Relaxed structures: Im-3m Na(100) on Pm-3m NdHg(100)

4 cells of Na(100) on 5 of NdHg(100), with [010] along [012]; the film is strained by +1.6% and +1.6% in the plane and −1.5% along its normal. The learned potential PET-MAD placed the film on the substrate, for up to three pairs of terminations. DFT then relaxed up to 6 Å on each side of the interface, with the rest of the substrate held and the rest of the film rigid, and the same atoms of each slab alone.

The interface (Hg20Na24Nd20), relaxed in r2SCAN+rVV10:
64
Lattice="3.8 7.6001 0 -7.6001 3.8 0 0 0 40.32" pbc="T T F"
Nd -3.794 3.793 7.35
Nd 0.006 3.793 7.35
Nd -3.794 7.593 7.35
Nd 0.006 7.593 7.35
Nd -3.794 11.393 7.35
Hg -1.893 1.896 9.164
Hg -5.694 5.696 9.164
Hg -1.893 5.696 9.164
Hg 1.907 5.696 9.164
Hg -1.893 9.496 9.164
Nd -3.8 3.798 11.286
Nd 0 3.798 11.286
Nd -3.8 7.598 11.286
Nd 0 7.598 11.286
Nd -3.8 11.398 11.286
Hg -1.9 1.9 13.257
Hg -5.7 5.7 13.257
Hg -1.9 5.7 13.257
Hg 1.9 5.7 13.257
Hg -1.9 9.5 13.257
Nd 0 0 15.157
Nd -3.8 3.8 15.157
Nd 0 3.8 15.157
Nd -3.8 7.6 15.157
Nd 0 7.6 15.157
Hg -1.863 1.923 17.016
Hg -5.725 5.739 17.017
Hg -1.88 5.663 17.014
Hg 1.86 5.68 17.016
Hg -1.902 9.5 16.974
Nd -7.585 3.812 18.834
Nd -3.793 3.779 18.832
Nd -3.815 7.621 18.835
Nd -0.026 7.59 18.836
Nd -0.004 3.805 19.043
Hg -1.879 1.778 20.747
Hg -5.581 5.724 20.744
Hg -1.911 9.5 20.684
Hg -2.036 5.675 20.755
Hg 1.871 5.832 20.755
Na -3.681 3.513 22.48
Na -7.319 3.943 22.487
Na -0.291 7.472 22.482
Na -3.952 7.88 22.487
Na -0.012 3.804 22.871
Na -3.733 5.689 24.868
Na 1.903 7.5 24.863
Na -1.9 9.473 25.019
Na -6.68 4.906 26.746
Na -2.65 2.846 26.752
Na -0.885 6.449 26.806
Na -4.912 8.453 26.795
Na 0.016 3.759 29.108
Na -3.784 5.66 29.108
Na 1.916 7.56 29.108
Na -1.884 9.46 29.108
Na -2.846 2.795 31.158
Na -6.646 4.695 31.158
Na -0.946 6.595 31.158
Na -4.746 8.495 31.158
Na 0.004 3.749 33.216
Na -3.796 5.649 33.216
Na 1.904 7.549 33.216
Na -1.896 9.449 33.216

The strained slab of Im-3m Na(100) alone (Na24), relaxed in r2SCAN+rVV10:
24
Lattice="3.8 7.6001 0 -7.6001 3.8 0 0 0 24" pbc="T T F"
Na -2.841 2.814 6.596
Na -6.641 4.714 6.596
Na -0.941 6.614 6.596
Na -4.741 8.514 6.596
Na 0.007 3.764 8.705
Na -3.793 5.663 8.705
Na 1.907 7.564 8.705
Na -1.893 9.464 8.705
Na -2.844 2.813 10.849
Na -6.644 4.713 10.849
Na -0.944 6.613 10.849
Na -4.744 8.513 10.849
Na 0.005 3.762 13.028
Na -3.795 5.662 13.028
Na 1.905 7.562 13.028
Na -1.895 9.462 13.028
Na -2.857 2.797 15.079
Na -6.657 4.697 15.079
Na -0.957 6.598 15.079
Na -4.757 8.498 15.079
Na -0.007 3.752 17.137
Na -3.807 5.652 17.137
Na 1.893 7.552 17.137
Na -1.907 9.452 17.137

The interface (Hg20Na24Nd20), relaxed in r2SCAN+rVV10:
64
Lattice="3.8 7.6001 0 -7.6001 3.8 0 0 0 40.32" pbc="T T F"
Hg -1.893 1.891 6.89
Hg -5.693 5.691 6.89
Hg -1.893 5.691 6.89
Hg 1.908 5.691 6.89
Hg -1.893 9.492 6.89
Nd -3.794 3.793 8.731
Nd 0.006 3.793 8.731
Nd -3.794 7.593 8.731
Nd 0.006 7.593 8.731
Nd -3.794 11.393 8.731
Hg -1.891 1.903 10.721
Hg -5.691 5.702 10.721
Hg -1.891 5.703 10.721
Hg 1.909 5.702 10.721
Hg -1.891 9.503 10.721
Nd 0 0 12.748
Nd -3.8 3.8 12.748
Nd 0 3.8 12.748
Nd -3.8 7.6 12.748
Nd 0 7.6 12.748
Hg -1.9 1.9 14.648
Hg -5.7 5.7 14.648
Hg -1.9 5.7 14.648
Hg 1.9 5.7 14.648
Hg -1.9 9.5 14.648
Nd -3.797 3.792 16.492
Nd -0.004 3.807 16.495
Nd -3.797 7.605 16.493
Nd -0.003 7.598 16.465
Nd 3.795 7.6 16.492
Hg -1.911 1.86 18.445
Hg -5.696 5.699 18.44
Hg -1.905 5.739 18.446
Hg 1.869 5.709 18.448
Hg -1.868 9.495 18.45
Nd -0.043 3.747 20.177
Nd -3.762 3.85 20.189
Nd -3.857 7.641 20.196
Nd -0.006 7.598 20.175
Nd -3.748 11.361 20.189
Na -1.693 1.567 23
Na 1.544 5.498 22.992
Na -2.109 6.015 23.001
Na -1.565 9.71 23.007
Na -5.706 5.702 23.668
Na -1.997 3.77 25.396
Na -3.822 9.423 25.362
Na -0.032 7.577 25.525
Na -0.795 0.953 27.228
Na 0.951 4.521 27.23
Na -4.862 2.986 27.274
Na -3.072 6.564 27.273
Na -1.949 3.757 29.524
Na -5.749 5.657 29.524
Na -0.049 7.557 29.524
Na -3.849 9.457 29.524
Na -1.011 0.892 31.575
Na -4.811 2.792 31.575
Na 0.889 4.692 31.575
Na -2.911 6.592 31.575
Na -1.961 3.746 33.633
Na -5.761 5.646 33.633
Na -0.06 7.546 33.633
Na -3.861 9.446 33.633
